Relaxed point defects in In7Ir8K15O30 (Cm)

Each is one defect in a periodic cell, named by the atoms that it adds and removes. Nearby atoms may have rearranged, and its site needn't be the most stable one. Unless it was free, the lattice is the bulk crystal's, which may come from another functional.

In in place of one O atom (In8Ir8K15O29, charge -3), loosely relaxed in r2SCAN:
60
Lattice="7.5312 0 -5.9923 0.9337 8.1706 5.9832 0.9337 -8.1706 5.9832" pbc="T T T"
In 7.527 -0.034 -5.8
K 5.31 0.596 -3.043
O 6.694 1.658 -1.125
O 6.642 -4.96 -1.007
O 6.78 -1.608 -0.958
O 3.723 0.031 -1.013
O 6.622 5.034 -1.022
In 5.668 -3.215 -0.061
In 5.694 3.325 -0.08
Ir 8.464 -4.874 0.025
Ir 2.856 -1.61 0.007
In 5.714 0.007 -0.04
Ir 2.863 1.674 -0.027
O 7.428 -6.327 1.031
O 4.735 -4.945 1.025
O 2.11 0.071 0.99
O 4.744 1.701 1.012
O 7.606 3.245 0.956
O 4.647 4.89 1.031
O 7.593 -3.252 1.066
O 4.694 -1.609 1.09
O 7.596 -0.02 1.114
In 7.413 6.356 1.864
K 3.742 -3.416 2.745
K 3.808 0.216 2.807
K 0.836 1.456 2.844
K 3.51 3.222 2.756
K 3.574 -6.511 2.928
K 6.648 -4.73 2.856
K 6.768 1.424 2.933
K 3.952 6.571 2.915
K 6.518 -1.644 3.029
K 1.558 -1.592 3.114
K 6.091 4.04 3.051
O 4.158 -1.632 4.44
O 1.971 2.822 4.681
O 4.707 -4.94 4.76
O 4.825 1.652 4.794
O 4.632 4.968 4.896
O 1.994 6.485 4.932
O 1.9 -6.464 4.995
O 1.774 -3.269 5.029
O 7.408 0.003 4.959
O 1.782 -0.012 5.071
In 3.784 -3.199 5.847
In 3.781 -0.055 5.874
In 3.698 3.226 5.873
Ir 6.498 -1.593 6.017
Ir 0.952 1.6 5.997
Ir 6.579 1.664 5.966
Ir 0.982 4.902 6.008
Ir 0.976 -1.633 6.116
O 2.793 -4.917 6.927
O 2.857 4.933 6.946
O 5.604 0.098 6.961
O 2.868 -1.649 7.137
O 2.752 1.627 7.068
K 1.761 3.457 8.899
K 1.907 -3.316 8.974
K 1.917 -0.069 8.976

In in place of one O atom (In8Ir8K15O29, charge -2, atomic moments summing to 0.8 μB), loosely relaxed in r2SCAN:
60
Lattice="7.5312 0 -5.9923 0.9337 8.1706 5.9832 0.9337 -8.1706 5.9832" pbc="T T T"
K 5.269 0.629 -3.02
O 6.689 1.659 -1.117
O 6.646 -4.972 -1.004
O 6.753 -1.64 -0.968
O 3.711 0.023 -1.008
O 6.634 5.046 -1.004
In 5.688 3.32 -0.078
Ir 8.464 -4.895 0.034
In 5.665 -3.237 -0.027
Ir 2.856 -1.614 0.009
In 0.021 -0.012 0.047
In 5.706 -0.003 -0.042
Ir 2.852 1.662 -0.021
O 7.454 -6.417 1.004
O 4.74 -4.97 1.032
O 2.047 0.045 0.979
O 4.727 1.694 1.011
O 7.611 3.274 0.958
O 4.659 4.911 1.028
O 7.596 -3.269 1.069
O 4.68 -1.618 1.094
O 7.579 -0.019 1.096
In 7.436 6.426 1.858
K 3.765 -3.431 2.763
K 3.799 0.201 2.8
K 3.543 3.224 2.775
K 3.558 -6.511 2.924
K 6.678 -4.748 2.854
K 0.842 1.441 2.862
K 6.741 1.457 2.917
K 3.927 6.577 2.914
K 6.526 -1.639 3.03
K 6.153 4.141 3.049
K 1.592 -1.613 3.139
O 4.193 -1.641 4.473
O 1.95 2.867 4.704
O 4.697 -4.962 4.786
O 4.826 1.66 4.8
O 4.645 4.977 4.903
O 1.999 6.506 4.918
O 1.906 -6.454 4.979
O 1.758 -3.288 5.045
O 7.441 0.012 4.953
O 1.764 -0.008 5.073
In 3.77 -3.214 5.864
In 3.768 -0.048 5.874
In 3.703 3.229 5.878
Ir 6.524 -1.586 6.035
Ir 0.945 1.611 6
Ir 6.583 1.649 5.961
Ir 0.982 4.94 6.028
Ir 0.959 -1.643 6.109
O 2.792 -4.937 6.943
O 5.602 0.088 6.954
O 2.859 4.939 6.955
O 2.85 -1.654 7.125
O 2.75 1.633 7.059
K 1.895 -0.059 8.9
K 1.775 3.44 8.902
K 1.914 -3.321 8.978

One K vacancy (In14Ir16K29O60, charge -1), loosely relaxed in r2SCAN:
119
Lattice="8.465 -8.1706 -0.0091 8.465 8.1706 -0.0091 1.8675 0 11.9664" pbc="T T T"
Ir 8.467 -4.905 0.003
In 11.294 -3.289 -0.003
Ir 2.817 -1.636 0.028
Ir 8.458 -1.634 0.012
Ir 14.111 -1.623 -0.009
Ir 8.456 1.637 0.014
Ir 14.113 1.626 0.014
In 11.285 3.264 -0.005
Ir 8.461 4.9 0.021
O 7.513 -6.498 1.01
O 10.327 -4.967 0.953
O 7.597 -3.266 1.012
O 13.199 -3.204 1.014
O 1.938 -0.001 1.014
O 7.564 0.006 1.006
O 13.203 -0.008 0.997
O 4.644 1.641 1.025
O 7.574 3.263 1.003
O 10.319 4.944 1.016
O 7.495 6.489 1.013
O 4.667 -1.632 1.083
O 10.283 -1.639 1.081
O 10.287 1.637 1.09
O 13.195 3.221 1.083
K 6.665 -4.902 2.848
K 15.051 -0.006 2.822
K 9.566 -6.469 2.918
K 9.525 -3.372 2.939
K 12.225 -1.721 2.947
K 6.641 -1.632 2.938
K 9.342 -0.007 2.877
K 3.748 0.137 2.873
K 6.51 1.693 2.932
K 9.358 3.297 2.946
K 6.51 4.844 2.857
K 12.185 4.919 2.881
K 9.417 6.548 2.913
K 12.233 1.573 2.953
O 7.601 -6.535 4.861
O 13.142 -3.151 4.906
O 4.77 -1.654 4.885
O 4.798 1.607 4.912
O 13.12 3.189 4.875
O 7.603 6.518 4.87
O 10.21 -4.908 5.006
O 7.562 -3.184 4.979
O 10.386 -1.71 4.985
O 1.787 -0.004 4.987
O 7.432 -0.004 4.97
O 13.079 -0.002 4.983
O 10.388 1.71 4.973
O 7.563 3.172 4.989
O 10.253 4.904 4.979
In 12.221 -4.904 5.821
In 6.58 -4.906 5.943
In 15.054 -0.005 5.936
Ir 9.385 -6.541 6.009
Ir 9.398 -3.266 6.021
Ir 6.581 -1.63 6.007
Ir 12.218 -1.629 6.023
In 3.746 -0.001 5.971
In 9.408 0 5.959
Ir 6.586 1.618 6.017
Ir 12.219 1.631 6.01
Ir 9.402 3.264 6.014
In 6.58 4.896 5.961
In 12.222 4.904 5.965
Ir 9.391 6.531 6.003
O 11.224 -6.521 7.045
O 8.5 -4.908 7.001
O 11.268 -3.241 6.978
O 8.434 -1.661 7.009
O 5.674 -0.012 7
O 11.329 0.011 7.02
O 16.961 -0.014 6.99
O 8.453 1.669 7.012
O 5.65 3.214 7.04
O 11.265 3.226 6.999
O 8.515 4.9 7
O 5.663 -3.228 7.065
O 14.074 -1.633 7.064
O 14.073 1.64 7.053
O 11.223 6.525 7.075
K 7.565 -3.267 8.841
K 13.113 -3.296 8.849
K 7.504 0.007 8.825
K 7.549 3.265 8.841
K 10.331 -4.874 8.903
K 4.699 -1.607 8.946
K 10.366 -1.64 8.896
K 16.024 -1.637 8.916
K 1.834 0.011 8.862
K 13.146 -0.002 8.858
K 4.687 1.604 8.909
K 10.363 1.636 8.908
K 16.026 1.631 8.915
K 13.128 3.273 8.868
K 10.316 4.87 8.935
O 8.531 -1.643 10.847
O 14.164 -1.647 10.845
O 8.541 1.647 10.842
O 5.583 3.184 10.828
O 11.295 -6.468 10.916
O 11.185 -3.258 10.949
O 5.592 -3.201 10.873
O 5.551 -0.025 10.94
O 11.195 0.002 10.95
O 16.837 0.017 10.926
O 14.168 1.651 10.862
O 11.316 6.457 10.948
O 8.472 -4.983 10.957
O 11.191 3.263 10.957
O 8.491 4.984 10.952
In 7.516 -3.264 11.945
In 1.875 0 11.947
In 7.514 0.008 11.927
In 13.147 -0.011 11.948
In 7.484 3.266 11.95
Ir 4.681 1.625 11.954
